Relaxed structures from a DFT study of a free-standing (11-20) film of 10 cation layers cut from wurtzite (P63mc) ZnO; with 1 NH3 taken up on each face per 29 Å² cell

They can include metastable forms, forms that only their symmetry keeps from distorting, and reference structures, such as a clean host or a free molecule. Many lattices were held, and may come from another functional. Learned potentials proposed many of the starting structures, and made any amorphous part.

A film (6 H, 2 N, 20 O and 20 Zn atoms), relaxed in r2SCAN+rVV10:
48
Lattice="5.2 0 0 0 5.5957 0 0 0 33.3" pbc="T T F"
H 4.453 0.787 7.015
N 4.266 0.689 8.005
H 3.285 0.942 8.2
H 4.418 5.301 8.287
O 1.97 1.774 9.347
Zn 0.057 1.88 9.341
O 4.575 3.717 9.347
Zn 2.748 3.44 9.704
Zn 5.19 4.647 10.947
Zn 2.594 0.875 10.978
O 4.572 0.92 10.986
O 1.967 4.613 11.01
O 1.972 1.837 12.6
Zn 5.19 1.849 12.591
O 4.569 3.723 12.599
Zn 2.595 3.702 12.666
Zn 2.593 0.926 14.229
O 4.568 0.931 14.224
O 1.962 4.657 14.243
Zn 5.185 4.66 14.212
O 1.966 1.861 15.843
Zn 5.19 1.866 15.835
O 4.564 3.731 15.834
Zn 2.59 3.725 15.86
Zn 5.19 4.673 17.44
Zn 2.591 0.937 17.465
O 4.567 0.941 17.457
O 1.965 4.667 17.466
O 1.969 1.871 19.077
Zn 5.194 1.876 19.071
Zn 2.586 3.738 19.088
O 4.563 3.74 19.056
Zn 5.198 4.696 20.634
Zn 2.592 0.952 20.709
O 4.574 0.964 20.7
O 1.971 4.674 20.701
O 1.975 1.881 22.314
Zn 5.198 1.925 22.322
O 4.571 3.784 22.29
Zn 2.594 3.749 22.352
Zn 0.153 4.956 23.596
Zn 2.662 0.921 23.958
O 4.574 1.026 23.953
O 1.979 4.68 23.953
H 1.823 3.095 25.013
H 0.69 1.859 25.1
N 1.671 2.112 25.295
H 1.858 2.013 26.285
